Relaxed structures from a DFT study of these cases:
- a 2-atom Cu cluster on bare monoclinic ZrO2(-111)
- a single Cu adatom on bare monoclinic ZrO2(-111)
- a 3-atom Cu cluster on bare monoclinic ZrO2(-111)
- a 4-atom Cu cluster on bare monoclinic ZrO2(-111)
- a 5-atom Cu cluster on bare monoclinic ZrO2(-111)
- a 6-atom Cu cluster on bare monoclinic ZrO2(-111)

They can include metastable forms and reference structures, such as a clean host or a free molecule. Learned potentials proposed many of the starting structures, and made any amorphous part.

A slab (Cu6O72Zr36), relaxed in r2SCAN+rVV10 with the first 36 atoms held:
114
Lattice="11.9703 0 0 -4.9808 11.1149 0 0 0 27.3" pbc="T T F"
O 8.003 3.232 2
O 2.352 6.937 2
O -3.298 10.642 2
O 10.682 0.442 2.446
O 5.032 4.147 2.446
O -0.619 7.852 2.446
O 4.436 0.532 2.537
O -1.214 4.237 2.537
O 5.106 7.942 2.537
O 8.232 0.659 2.926
Zr 9.528 2.347 2.899
O 2.582 4.364 2.926
Zr 3.877 6.052 2.899
O -3.069 8.069 2.926
Zr -1.773 9.757 2.899
O 1.8 2.027 3.142
O 8.12 5.732 3.142
O 2.47 9.437 3.142
Zr 3.832 2.599 3.155
Zr -1.819 6.304 3.155
Zr 4.501 10.009 3.155
Zr 6.307 0.128 3.431
Zr 0.589 0.353 3.428
Zr 0.657 3.833 3.431
Zr 6.909 4.058 3.428
Zr 6.976 7.538 3.431
Zr 1.258 7.762 3.428
O 5.876 2.143 3.948
O 0.226 5.848 3.948
O 6.546 9.553 3.948
O -0.562 2.257 4.149
O 5.758 5.962 4.149
O 0.108 9.667 4.149
O 8.593 3.098 4.498
O 2.943 6.803 4.498
O -2.708 10.508 4.498
O 3.771 2.969 5.118
O -1.879 6.654 5.144
O 4.448 10.375 5.142
O 6.697 0.201 5.515
O 1.033 3.924 5.507
O 7.367 7.626 5.516
O 0.245 0.301 5.742
O 6.563 4.015 5.736
O 0.918 7.717 5.736
Zr 6.21 9.485 6.045
Zr 5.553 2.073 6.061
Zr -0.118 5.769 6.051
O 4.261 0.461 6.209
O -1.395 4.176 6.243
O 4.916 7.884 6.175
Zr -0.268 2.296 6.313
Zr 6.038 5.994 6.289
Zr 0.393 9.702 6.286
Zr 8.612 3.583 6.532
Zr 2.971 7.319 6.497
Zr -2.679 11.026 6.51
O 9.758 1.722 6.608
O 4.092 5.444 6.634
O -1.57 9.134 6.59
Zr 2.799 3.822 6.738
Zr 8.45 0.155 6.778
Zr -2.848 7.547 6.756
O 1.786 1.892 7.06
O 8.102 5.588 7.081
O 2.453 9.309 7.086
O 7.324 1.984 7.272
O 1.64 5.689 7.296
O -3.996 9.402 7.312
O 4.487 2.919 7.59
O -1.076 6.672 7.677
O 5.236 10.327 7.673
O -0.216 2.77 8.342
O 6.107 6.605 8.298
O 0.385 10.1 8.331
O 3.236 7.372 8.637
O 8.936 3.663 8.706
O -2.362 11.083 8.677
O 8.11 0.07 8.874
O 2.466 3.754 8.877
O -3.184 7.448 8.863
O 6.461 3.917 9.238
Zr 7.771 5.516 9.3
Zr 2.132 9.239 9.321
Zr 1.425 1.85 9.406
Zr 2.002 5.786 9.359
Zr -3.603 9.472 9.385
O 5.674 1.513 9.542
Zr 7.641 2.095 9.491
Zr 4.49 3.359 9.602
Zr 5.219 10.669 9.65
O 0.271 0.135 9.689
Zr -1.136 7.041 9.659
O 0.907 7.598 9.723
O 0.08 5.263 9.874
Zr 5.091 7.272 9.868
Zr -0.541 10.992 9.874
Zr -1.177 3.556 9.978
O 6.475 8.895 9.954
O 9.852 1.56 10.088
O 3.876 5.439 10.226
O -1.737 9.075 10.275
O 3.98 9.119 10.34
O 3.344 1.752 10.505
O -2.373 5.544 10.46
O 0.397 2.696 10.845
O 6.543 6.219 10.844
O 1.047 10.136 10.843
Cu 7.01 0.375 11.784
Cu 8.958 1.818 11.809
Cu 8.591 4.229 11.772
Cu 6.036 4.588 11.778
Cu 4.725 2.478 12.061
Cu 6.979 2.615 12.488

A slab (Cu6O72Zr36), relaxed in r2SCAN+rVV10 with the first 36 atoms held:
114
Lattice="11.9703 0 0 -4.9808 11.1149 0 0 0 27.3" pbc="T T F"
O 8.003 3.232 2
O 2.352 6.937 2
O -3.298 10.642 2
O 10.682 0.442 2.446
O 5.032 4.147 2.446
O -0.619 7.852 2.446
O 4.436 0.532 2.537
O -1.214 4.237 2.537
O 5.106 7.942 2.537
O 8.232 0.659 2.926
Zr 9.528 2.347 2.899
O 2.582 4.364 2.926
Zr 3.877 6.052 2.899
O -3.069 8.069 2.926
Zr -1.773 9.757 2.899
O 1.8 2.027 3.142
O 8.12 5.732 3.142
O 2.47 9.437 3.142
Zr 3.832 2.599 3.155
Zr -1.819 6.304 3.155
Zr 4.501 10.009 3.155
Zr 6.307 0.128 3.431
Zr 0.589 0.353 3.428
Zr 0.657 3.833 3.431
Zr 6.909 4.058 3.428
Zr 6.976 7.538 3.431
Zr 1.258 7.762 3.428
O 5.876 2.143 3.948
O 0.226 5.848 3.948
O 6.546 9.553 3.948
O -0.562 2.257 4.149
O 5.758 5.962 4.149
O 0.108 9.667 4.149
O 8.593 3.098 4.498
O 2.943 6.803 4.498
O -2.708 10.508 4.498
O 3.779 2.967 5.141
O -1.88 6.676 5.117
O 4.442 10.36 5.144
O 6.699 0.216 5.515
O 1.047 3.906 5.515
O 7.353 7.629 5.507
O 0.248 0.308 5.736
O 6.565 4.007 5.742
O 0.912 7.721 5.735
Zr 5.542 2.074 6.045
Zr -0.098 5.778 6.061
Zr 6.202 9.474 6.05
O 4.246 0.474 6.171
O -1.39 4.166 6.204
O 4.924 7.882 6.239
Zr -0.276 2.293 6.286
Zr 6.052 6.001 6.311
Zr 0.388 9.7 6.288
Zr 8.623 3.616 6.511
Zr 2.962 7.289 6.532
Zr -2.679 11.025 6.496
O 9.732 1.723 6.592
O 4.109 5.427 6.61
O -1.558 9.15 6.635
Zr -2.852 7.527 6.738
Zr 8.453 0.137 6.755
Zr 2.8 3.86 6.775
O 1.785 1.9 7.084
O 8.107 5.597 7.06
O 2.452 9.294 7.081
O 7.306 1.991 7.311
O 1.673 5.69 7.271
O -4.01 9.395 7.296
O -1.166 6.624 7.589
O 4.565 2.914 7.672
O 5.241 10.37 7.679
O -0.28 2.699 8.329
O 6.106 6.485 8.341
O 0.458 10.316 8.296
O -2.413 11.079 8.638
O 8.942 3.673 8.675
O 3.286 7.365 8.706
O 8.116 0.04 8.863
O 2.461 3.779 8.873
O -3.183 7.462 8.876
O 0.809 7.626 9.229
Zr 1.464 1.833 9.32
Zr 2.12 9.223 9.299
Zr 7.699 2.062 9.384
Zr 7.749 5.557 9.404
Zr -3.649 9.493 9.359
O 0.025 5.223 9.539
Zr 1.991 5.801 9.487
Zr 4.552 3.262 9.647
Zr -1.159 7.069 9.602
O 0.233 0.193 9.708
O 6.591 3.843 9.675
Zr 5.184 10.746 9.66
Zr -1.208 3.584 9.871
O 6.403 8.971 9.887
Zr -0.558 10.981 9.867
O 5.808 1.489 9.957
Zr 5.146 7.261 9.975
O 4.203 5.265 10.094
O -1.775 9.147 10.225
O 3.312 1.712 10.339
O 9.567 1.665 10.273
O -2.305 5.457 10.504
O 3.945 9.246 10.458
O 0.38 2.726 10.841
O 6.719 6.397 10.843
O 0.892 9.925 10.842
Cu 1.342 4.091 11.788
Cu 3.305 5.525 11.81
Cu 2.942 7.94 11.774
Cu 0.386 8.291 11.775
Cu -0.913 6.164 12.052
Cu 1.334 6.329 12.498

A slab (Cu6O72Zr36), relaxed in r2SCAN+rVV10 with the first 36 atoms held:
114
Lattice="11.9703 0 0 -4.9808 11.1149 0 0 0 27.3" pbc="T T F"
O 8.003 3.232 2
O 2.352 6.937 2
O -3.298 10.642 2
O 10.682 0.442 2.446
O 5.032 4.147 2.446
O -0.619 7.852 2.446
O 4.436 0.532 2.537
O -1.214 4.237 2.537
O 5.106 7.942 2.537
O 8.232 0.659 2.926
Zr 9.528 2.347 2.899
O 2.582 4.364 2.926
Zr 3.877 6.052 2.899
O -3.069 8.069 2.926
Zr -1.773 9.757 2.899
O 1.8 2.027 3.142
O 8.12 5.732 3.142
O 2.47 9.437 3.142
Zr 3.832 2.599 3.155
Zr -1.819 6.304 3.155
Zr 4.501 10.009 3.155
Zr 6.307 0.128 3.431
Zr 0.589 0.353 3.428
Zr 0.657 3.833 3.431
Zr 6.909 4.058 3.428
Zr 6.976 7.538 3.431
Zr 1.258 7.762 3.428
O 5.876 2.143 3.948
O 0.226 5.848 3.948
O 6.546 9.553 3.948
O -0.562 2.257 4.149
O 5.758 5.962 4.149
O 0.108 9.667 4.149
O 8.593 3.098 4.498
O 2.943 6.803 4.498
O -2.708 10.508 4.498
O 3.765 2.96 5.143
O -1.866 6.668 5.135
O 4.446 10.368 5.14
O 6.687 0.216 5.511
O 1.051 3.913 5.519
O 7.364 7.631 5.509
O 0.242 0.303 5.735
O 6.562 4.006 5.742
O 0.906 7.711 5.738
Zr 5.522 2.076 6.054
Zr -0.086 5.768 6.061
Zr 6.204 9.473 6.052
O 4.245 0.465 6.198
O -1.39 4.17 6.207
O 4.913 7.888 6.206
Zr -0.277 2.291 6.286
Zr 6.047 5.998 6.287
Zr 0.389 9.701 6.289
Zr 8.62 3.601 6.501
Zr 2.953 7.3 6.523
Zr -2.684 11.021 6.51
O 9.737 1.714 6.599
O 4.102 5.435 6.605
O -1.564 9.137 6.621
Zr 8.442 0.123 6.75
Zr -2.849 7.533 6.747
Zr 2.804 3.854 6.799
O 8.138 5.584 7.047
O 1.761 1.888 7.094
O 2.432 9.305 7.059
O 7.293 1.974 7.295
O 1.663 5.694 7.309
O -4.004 9.401 7.299
O 4.541 2.912 7.675
O -1.098 6.631 7.659
O 5.225 10.343 7.684
O -0.274 2.765 8.326
O 6.176 6.562 8.263
O 0.412 10.214 8.325
O 8.907 3.636 8.645
O 3.269 7.431 8.679
O -2.407 11.086 8.669
O 8.109 0.042 8.856
O 2.434 3.727 8.89
O -3.167 7.476 8.858
Zr 1.434 1.831 9.343
Zr 7.768 5.543 9.337
Zr 7.657 2.051 9.368
Zr 2.086 9.247 9.358
Zr -3.614 9.489 9.368
Zr 2.102 5.794 9.519
O 6.577 3.865 9.621
Zr -1.134 7.003 9.631
O 0.867 7.572 9.577
O 0.21 0.198 9.673
Zr 4.552 3.321 9.685
Zr 5.172 10.754 9.658
O 0.082 5.21 9.842
O 4.177 5.334 9.826
Zr 5.129 7.344 9.822
O 5.756 1.513 9.905
Zr -1.266 3.561 9.865
O 6.428 8.988 9.885
Zr -0.515 10.929 9.947
O 9.534 1.671 10.269
O -2.349 5.447 10.346
O -1.751 9.087 10.272
O 3.245 1.666 10.486
O 3.954 9.236 10.459
O 6.71 6.386 10.815
O 1.003 10.034 10.829
O 0.266 2.668 10.867
Cu 1.175 4.246 11.562
Cu 3.458 7.67 11.893
Cu 3.109 2.992 11.957
Cu 3.118 5.382 12.215
Cu 5.369 6.103 12.183
Cu 4.831 4.025 13.132

A slab (Cu6O72Zr36), relaxed in PBEsol with the first 36 atoms held:
114
Lattice="11.9703 0 0 -4.9808 11.1149 0 0 0 27.3" pbc="T T F"
O 8.003 3.232 2
O 2.352 6.937 2
O -3.298 10.642 2
O 10.682 0.442 2.446
O 5.032 4.147 2.446
O -0.619 7.852 2.446
O 4.436 0.532 2.537
O -1.214 4.237 2.537
O 5.106 7.942 2.537
O 8.232 0.659 2.926
Zr 9.528 2.347 2.899
O 2.582 4.364 2.926
Zr 3.877 6.052 2.899
O -3.069 8.069 2.926
Zr -1.773 9.757 2.899
O 1.8 2.027 3.142
O 8.12 5.732 3.142
O 2.47 9.437 3.142
Zr 3.832 2.599 3.155
Zr -1.819 6.304 3.155
Zr 4.501 10.009 3.155
Zr 6.307 0.128 3.431
Zr 0.589 0.353 3.428
Zr 0.657 3.833 3.431
Zr 6.909 4.058 3.428
Zr 6.976 7.538 3.431
Zr 1.258 7.762 3.428
O 5.876 2.143 3.948
O 0.226 5.848 3.948
O 6.546 9.553 3.948
O -0.562 2.257 4.149
O 5.758 5.962 4.149
O 0.108 9.667 4.149
O 8.593 3.098 4.498
O 2.943 6.803 4.498
O -2.708 10.508 4.498
O 3.776 2.958 5.135
O -1.882 6.667 5.111
O 4.439 10.354 5.138
O 6.693 0.215 5.509
O 1.043 3.906 5.508
O 7.348 7.627 5.5
O 0.248 0.306 5.725
O 6.565 4.004 5.73
O 0.912 7.718 5.724
Zr 5.536 2.067 6.03
Zr -0.102 5.77 6.047
Zr 6.196 9.466 6.036
O 4.243 0.471 6.171
O -1.394 4.163 6.198
O 4.921 7.878 6.235
Zr -0.274 2.293 6.275
Zr 6.053 6 6.297
Zr 0.389 9.699 6.277
Zr 8.617 3.612 6.502
Zr 2.954 7.284 6.525
Zr -2.686 11.022 6.488
O 9.732 1.721 6.584
O 4.107 5.426 6.592
O -1.561 9.149 6.619
Zr 8.452 0.137 6.749
Zr -2.853 7.531 6.727
Zr 2.8 3.865 6.769
O 8.102 5.594 7.048
O 1.779 1.899 7.074
O 2.447 9.291 7.07
O 7.308 1.987 7.295
O 1.672 5.686 7.257
O -4.011 9.393 7.277
O 4.564 2.923 7.648
O -1.169 6.627 7.568
O 5.235 10.37 7.658
O -0.277 2.71 8.31
O 6.103 6.477 8.322
O 0.454 10.307 8.279
O -2.421 11.077 8.624
O 8.936 3.671 8.663
O 3.278 7.357 8.688
O 8.11 0.03 8.847
O 2.461 3.779 8.856
O -3.192 7.459 8.852
O 0.801 7.619 9.2
Zr 1.461 1.829 9.297
Zr 2.113 9.211 9.28
Zr -3.653 9.493 9.333
Zr 7.7 2.059 9.36
Zr 7.742 5.548 9.377
O 0.02 5.222 9.513
Zr 1.982 5.805 9.473
Zr 4.55 3.253 9.62
Zr -1.171 7.07 9.572
Zr 5.178 10.738 9.631
O 0.225 0.191 9.675
O 6.591 3.833 9.661
Zr -1.208 3.585 9.847
Zr -0.561 10.976 9.839
O 5.803 1.484 9.927
Zr 5.148 7.256 9.949
O 6.402 8.971 9.87
O 4.216 5.259 10.067
O 9.566 1.656 10.236
O -1.782 9.14 10.191
O 3.313 1.708 10.304
O 3.948 9.231 10.428
O -2.304 5.46 10.471
O 0.368 2.711 10.817
O 6.716 6.392 10.814
O 0.879 9.922 10.816
Cu 1.324 4.08 11.74
Cu 2.942 7.906 11.707
Cu 0.415 8.269 11.711
Cu 3.309 5.484 11.764
Cu -0.891 6.137 11.988
Cu 1.346 6.308 12.458

A slab (Cu6O72Zr36), relaxed in rev-vdW-DF2 with the first 36 atoms held:
114
Lattice="11.9703 0 0 -4.9808 11.1149 0 0 0 27.3" pbc="T T F"
O 8.003 3.232 2
O 2.352 6.937 2
O -3.298 10.642 2
O 10.682 0.442 2.446
O 5.032 4.147 2.446
O -0.619 7.852 2.446
O 4.436 0.532 2.537
O -1.214 4.237 2.537
O 5.106 7.942 2.537
O 8.232 0.659 2.926
Zr 9.528 2.347 2.899
O 2.582 4.364 2.926
Zr 3.877 6.052 2.899
O -3.069 8.069 2.926
Zr -1.773 9.757 2.899
O 1.8 2.027 3.142
O 8.12 5.732 3.142
O 2.47 9.437 3.142
Zr 3.832 2.599 3.155
Zr -1.819 6.304 3.155
Zr 4.501 10.009 3.155
Zr 6.307 0.128 3.431
Zr 0.589 0.353 3.428
Zr 0.657 3.833 3.431
Zr 6.909 4.058 3.428
Zr 6.976 7.538 3.431
Zr 1.258 7.762 3.428
O 5.876 2.143 3.948
O 0.226 5.848 3.948
O 6.546 9.553 3.948
O -0.562 2.257 4.149
O 5.758 5.962 4.149
O 0.108 9.667 4.149
O 8.593 3.098 4.498
O 2.943 6.803 4.498
O -2.708 10.508 4.498
O 3.77 2.965 5.149
O -1.881 6.671 5.138
O 4.438 10.357 5.15
O 6.698 0.212 5.52
O 1.048 3.914 5.525
O 7.362 7.629 5.518
O 0.244 0.304 5.747
O 0.911 7.716 5.749
O 6.56 4.006 5.752
Zr 5.535 2.071 6.051
Zr -0.108 5.779 6.078
Zr 6.204 9.469 6.058
O 4.243 0.47 6.193
O -1.399 4.167 6.216
O 4.915 7.88 6.237
Zr -0.276 2.296 6.298
Zr 6.054 6.007 6.318
Zr 0.39 9.701 6.302
Zr 8.611 3.603 6.523
Zr 2.954 7.281 6.544
Zr -2.689 11.014 6.511
O 9.733 1.714 6.597
O 4.101 5.425 6.621
O -1.56 9.144 6.632
Zr 8.452 0.128 6.771
Zr 2.795 3.856 6.797
Zr -2.843 7.522 6.778
O 1.776 1.896 7.104
O 8.105 5.592 7.084
O 2.448 9.287 7.103
O 7.292 1.973 7.322
O 1.655 5.687 7.318
O -4.011 9.386 7.32
O 4.56 2.913 7.69
O -1.139 6.627 7.656
O 5.243 10.357 7.698
O -0.285 2.724 8.35
O 6.094 6.508 8.344
O 0.44 10.269 8.331
O 8.925 3.628 8.669
O 3.274 7.368 8.73
O -2.404 11.071 8.657
O 8.113 0.033 8.884
O 2.458 3.769 8.902
O -3.179 7.461 8.914
Zr 2.124 9.21 9.335
Zr 1.455 1.83 9.352
Zr 7.689 2.048 9.406
Zr 7.735 5.537 9.41
O 0.808 7.604 9.396
Zr -3.636 9.487 9.394
Zr 2.006 5.792 9.53
O 0.231 0.196 9.724
Zr 4.537 3.25 9.676
O 6.575 3.833 9.702
O 0.033 5.215 9.68
Zr -1.175 7.002 9.705
Zr 5.187 10.745 9.684
Zr -1.232 3.567 9.911
O 6.421 8.975 9.94
Zr -0.568 10.965 9.908
O 5.787 1.483 9.968
Zr 5.153 7.272 9.995
O 4.194 5.278 10.116
O 9.554 1.66 10.322
O -1.78 9.142 10.297
O 3.298 1.697 10.384
O -2.364 5.408 10.434
O 3.966 9.243 10.475
O 0.362 2.708 10.887
O 6.712 6.389 10.867
O 0.946 9.989 10.887
Cu 1.442 3.993 11.849
Cu 3.332 5.466 11.881
Cu 3.008 7.903 11.881
Cu 0.57 8.443 11.952
Cu 1.32 6.282 12.547
Cu -0.964 6.749 12.574

A slab (Cu6O72Zr36), relaxed in PBEsol with the first 36 atoms held:
114
Lattice="11.9703 0 0 -4.9808 11.1149 0 0 0 27.3" pbc="T T F"
O 8.003 3.232 2
O 2.352 6.937 2
O -3.298 10.642 2
O 10.682 0.442 2.446
O 5.032 4.147 2.446
O -0.619 7.852 2.446
O 4.436 0.532 2.537
O -1.214 4.237 2.537
O 5.106 7.942 2.537
O 8.232 0.659 2.926
Zr 9.528 2.347 2.899
O 2.582 4.364 2.926
Zr 3.877 6.052 2.899
O -3.069 8.069 2.926
Zr -1.773 9.757 2.899
O 1.8 2.027 3.142
O 8.12 5.732 3.142
O 2.47 9.437 3.142
Zr 3.832 2.599 3.155
Zr -1.819 6.304 3.155
Zr 4.501 10.009 3.155
Zr 6.307 0.128 3.431
Zr 0.589 0.353 3.428
Zr 0.657 3.833 3.431
Zr 6.909 4.058 3.428
Zr 6.976 7.538 3.431
Zr 1.258 7.762 3.428
O 5.876 2.143 3.948
O 0.226 5.848 3.948
O 6.546 9.553 3.948
O -0.562 2.257 4.149
O 5.758 5.962 4.149
O 0.108 9.667 4.149
O 8.593 3.098 4.498
O 2.943 6.803 4.498
O -2.708 10.508 4.498
O 3.763 2.952 5.136
O -1.869 6.659 5.129
O 4.443 10.36 5.133
O 6.682 0.215 5.503
O 1.045 3.911 5.511
O 7.359 7.629 5.502
O 0.243 0.302 5.724
O 6.563 4.003 5.73
O 0.906 7.708 5.726
Zr 5.516 2.07 6.04
Zr -0.091 5.761 6.046
Zr 6.198 9.466 6.037
O 4.243 0.461 6.195
O -1.394 4.168 6.202
O 4.911 7.884 6.204
Zr -0.277 2.291 6.275
Zr 6.048 5.996 6.274
Zr 0.39 9.7 6.275
Zr 8.614 3.597 6.494
Zr 2.946 7.295 6.514
Zr -2.691 11.018 6.502
O 9.736 1.713 6.589
O 4.1 5.434 6.587
O -1.566 9.136 6.607
Zr 8.441 0.126 6.742
Zr -2.85 7.536 6.738
Zr 2.804 3.857 6.789
O 8.133 5.583 7.037
O 2.427 9.302 7.048
O 1.754 1.885 7.085
O 7.293 1.971 7.277
O 1.661 5.69 7.293
O -4.004 9.398 7.28
O -1.1 6.637 7.638
O 4.538 2.917 7.654
O 5.22 10.346 7.662
O 6.167 6.548 8.249
O -0.275 2.772 8.308
O 0.41 10.204 8.306
O 8.898 3.633 8.632
O 3.263 7.421 8.661
O -2.417 11.086 8.655
O 8.101 0.035 8.836
O -3.177 7.473 8.837
O 2.43 3.725 8.866
Zr 1.427 1.826 9.323
Zr 7.655 2.047 9.344
Zr 7.762 5.534 9.313
Zr 2.081 9.234 9.335
Zr -3.616 9.49 9.342
Zr 2.099 5.791 9.495
O 0.201 0.193 9.645
O 6.571 3.857 9.601
Zr -1.144 6.999 9.603
O 0.86 7.561 9.559
Zr 5.165 10.744 9.631
Zr 4.546 3.314 9.66
Zr -1.269 3.556 9.841
O 0.077 5.21 9.825
O 4.167 5.329 9.809
Zr 5.128 7.339 9.799
O 5.753 1.508 9.881
O 6.425 8.983 9.858
Zr -0.514 10.923 9.917
O 9.531 1.661 10.232
O -1.756 9.082 10.236
O -2.351 5.446 10.309
O 3.952 9.23 10.432
O 3.248 1.658 10.451
O 0.247 2.648 10.845
O 6.698 6.371 10.792
O 0.993 10.023 10.8
Cu 1.158 4.233 11.513
Cu 3.438 7.645 11.844
Cu 3.089 2.978 11.913
Cu 5.352 6.085 12.143
Cu 3.105 5.36 12.175
Cu 4.821 4.003 13.092

A slab (Cu6O72Zr36), relaxed in rev-vdW-DF2 with the first 36 atoms held:
114
Lattice="11.9703 0 0 -4.9808 11.1149 0 0 0 27.3" pbc="T T F"
O 8.003 3.232 2
O 2.352 6.937 2
O -3.298 10.642 2
O 10.682 0.442 2.446
O 5.032 4.147 2.446
O -0.619 7.852 2.446
O 4.436 0.532 2.537
O -1.214 4.237 2.537
O 5.106 7.942 2.537
O 8.232 0.659 2.926
Zr 9.528 2.347 2.899
O 2.582 4.364 2.926
Zr 3.877 6.052 2.899
O -3.069 8.069 2.926
Zr -1.773 9.757 2.899
O 1.8 2.027 3.142
O 8.12 5.732 3.142
O 2.47 9.437 3.142
Zr 3.832 2.599 3.155
Zr -1.819 6.304 3.155
Zr 4.501 10.009 3.155
Zr 6.307 0.128 3.431
Zr 0.589 0.353 3.428
Zr 0.657 3.833 3.431
Zr 6.909 4.058 3.428
Zr 6.976 7.538 3.431
Zr 1.258 7.762 3.428
O 5.876 2.143 3.948
O 0.226 5.848 3.948
O 6.546 9.553 3.948
O -0.562 2.257 4.149
O 5.758 5.962 4.149
O 0.108 9.667 4.149
O 8.593 3.098 4.498
O 2.943 6.803 4.498
O -2.708 10.508 4.498
O -1.872 6.663 5.144
O 4.441 10.365 5.148
O 3.76 2.959 5.153
O 6.689 0.217 5.518
O 1.053 3.915 5.527
O 7.365 7.631 5.516
O 0.239 0.3 5.745
O 0.904 7.707 5.75
O 6.558 4.003 5.753
Zr 5.518 2.075 6.061
Zr -0.089 5.765 6.069
Zr 6.2 9.471 6.059
O 4.241 0.462 6.213
O -1.395 4.168 6.22
O 4.909 7.883 6.221
Zr -0.276 2.293 6.298
Zr 6.048 6 6.302
Zr 0.391 9.702 6.301
Zr 8.613 3.594 6.515
Zr 2.946 7.29 6.541
Zr -2.692 11.012 6.524
O 9.735 1.711 6.611
O 4.099 5.428 6.621
O -1.565 9.132 6.628
Zr 8.44 0.119 6.769
Zr 2.801 3.848 6.822
Zr -2.85 7.527 6.766
O 1.758 1.885 7.112
O 8.131 5.582 7.065
O 2.431 9.299 7.078
O 7.285 1.968 7.318
O 1.655 5.685 7.339
O -4.012 9.393 7.321
O 4.542 2.907 7.698
O -1.095 6.63 7.681
O 5.228 10.342 7.702
O -0.285 2.754 8.35
O 6.153 6.545 8.297
O 0.401 10.196 8.352
O 8.903 3.633 8.666
O 3.265 7.417 8.708
O -2.408 11.076 8.688
O 8.101 0.035 8.879
O 2.431 3.719 8.925
O -3.174 7.466 8.882
Zr 1.427 1.822 9.374
Zr 7.652 2.046 9.397
Zr 7.76 5.535 9.368
Zr 2.082 9.238 9.39
Zr -3.618 9.481 9.397
Zr 2.095 5.782 9.558
O 0.864 7.56 9.631
O 0.204 0.188 9.703
Zr 4.541 3.304 9.718
O 6.567 3.859 9.662
Zr -1.143 6.99 9.662
Zr 5.166 10.745 9.685
O 5.751 1.502 9.942
Zr -1.272 3.548 9.902
O 0.076 5.198 9.866
O 4.164 5.324 9.896
Zr 5.121 7.33 9.878
O 6.424 8.976 9.925
Zr -0.523 10.914 9.983
O 9.523 1.663 10.309
O -1.76 9.076 10.316
O -2.356 5.437 10.391
O 3.24 1.647 10.521
O 3.951 9.233 10.488
O 0.261 2.652 10.903
O 6.717 6.383 10.859
O 1.001 10.023 10.87
Cu 1.167 4.238 11.648
Cu 3.13 2.962 12.04
Cu 3.443 7.675 11.979
Cu 3.129 5.37 12.312
Cu 5.402 6.128 12.29
Cu 4.901 3.992 13.223
